Relaxed structures: Sr2PtI

In Sr2PtI, a fraction x of the Sr atoms was replaced by Ba. Every composition used one cell of 8 atoms with 4 of these sites, and the atoms and the lattice relaxed.

Sr2PtI (P21/m), relaxed in HSE06:
{"group": "P2_1/m", "cell": {"a": 6.355, "b": 4.592, "c": 9.281, "beta": 100.42}, "sites": [["I", "2e", 0.2333, 0.25, 0.4305], ["Pt", "2e", 0.3534, 0.25, 0.9604], ["Sr", "2e", 0.1781, 0.75, 0.133], ["Sr", "2e", 0.3072, 0.75, 0.7385]]}

Sr2PtI (P21/m), relaxed in HSE12:
{"group": "P2_1/m", "cell": {"a": 6.357, "b": 4.593, "c": 9.269, "beta": 100.47}, "sites": [["I", "2e", 0.2334, 0.25, 0.4309], ["Pt", "2e", 0.3531, 0.25, 0.9602], ["Sr", "2e", 0.1785, 0.75, 0.133], ["Sr", "2e", 0.307, 0.75, 0.7383]]}

BaSr3Pt2I2 (Pm), relaxed in r2SCAN:
{"group": "Pm", "cell": {"a": 6.392, "b": 4.64, "c": 9.295, "beta": 100.67}, "sites": [["Ba", "1b", 0.1767, 0.5, 0.1377], ["I", "1a", 0.2361, 0, 0.4415], ["I", "1b", 0.7667, 0.5, 0.5682], ["Pt", "1a", 0.349, 0, 0.9565], ["Pt", "1b", 0.6531, 0.5, 0.0371], ["Sr", "1a", 0.6917, 0, 0.2595], ["Sr", "1a", 0.8175, 0, 0.8614], ["Sr", "1b", 0.3092, 0.5, 0.7381]]}

BaSr3Pt2I2 (Pm), relaxed in HSE06:
{"group": "Pm", "cell": {"a": 6.421, "b": 4.646, "c": 9.338, "beta": 100.77}, "sites": [["Ba", "1b", 0.178, 0.5, 0.1383], ["I", "1a", 0.236, 0, 0.4418], ["I", "1b", 0.7651, 0.5, 0.5667], ["Pt", "1a", 0.3528, 0, 0.9585], ["Pt", "1b", 0.6509, 0.5, 0.0363], ["Sr", "1a", 0.6938, 0, 0.2589], ["Sr", "1a", 0.8164, 0, 0.8602], ["Sr", "1b", 0.3071, 0.5, 0.7391]]}

BaSrPtI (P21/m), relaxed in HSE06:
{"group": "P2_1/m", "cell": {"a": 6.526, "b": 4.652, "c": 9.559, "beta": 99.54}, "sites": [["Ba", "2e", 0.3066, 0.75, 0.7359], ["I", "2e", 0.2314, 0.25, 0.4194], ["Pt", "2e", 0.3451, 0.25, 0.9577], ["Sr", "2e", 0.1827, 0.75, 0.1248]]}

BaSrPtI (P21/m), relaxed in HSE12:
{"group": "P2_1/m", "cell": {"a": 6.526, "b": 4.658, "c": 9.543, "beta": 99.56}, "sites": [["Ba", "2e", 0.3063, 0.75, 0.7355], ["I", "2e", 0.2317, 0.25, 0.4202], ["Pt", "2e", 0.3448, 0.25, 0.9576], ["Sr", "2e", 0.183, 0.75, 0.1249]]}

Ba3SrPt2I2 (Pm), relaxed in r2SCAN:
{"group": "Pm", "cell": {"a": 6.546, "b": 4.715, "c": 9.536, "beta": 99.18}, "sites": [["Ba", "1a", 0.6969, 0, 0.2655], ["Ba", "1b", 0.1929, 0.5, 0.1289], ["Ba", "1b", 0.3061, 0.5, 0.7338], ["I", "1a", 0.2341, 0, 0.4278], ["I", "1b", 0.7685, 0.5, 0.5797], ["Pt", "1a", 0.3204, 0, 0.9453], ["Pt", "1b", 0.6743, 0.5, 0.047], ["Sr", "1a", 0.8068, 0, 0.8721]]}

Ba3SrPt2I2 (Pm), relaxed in HSE06:
{"group": "Pm", "cell": {"a": 6.568, "b": 4.736, "c": 9.549, "beta": 99.47}, "sites": [["Ba", "1a", 0.6957, 0, 0.2634], ["Ba", "1b", 0.1877, 0.5, 0.1306], ["Ba", "1b", 0.3076, 0.5, 0.7358], ["I", "1a", 0.235, 0, 0.4294], ["I", "1b", 0.7679, 0.5, 0.5766], ["Pt", "1a", 0.3331, 0, 0.9516], ["Pt", "1b", 0.6624, 0.5, 0.0419], ["Sr", "1a", 0.8106, 0, 0.8707]]}

Ba2PtI (P21/m), relaxed in HSE06:
{"group": "P2_1/m", "cell": {"a": 6.613, "b": 4.791, "c": 9.576, "beta": 99.59}, "sites": [["Ba", "2e", 0.1936, 0.75, 0.1344], ["Ba", "2e", 0.307, 0.75, 0.7359], ["I", "2e", 0.235, 0.25, 0.4313], ["Pt", "2e", 0.3248, 0.25, 0.9518]]}
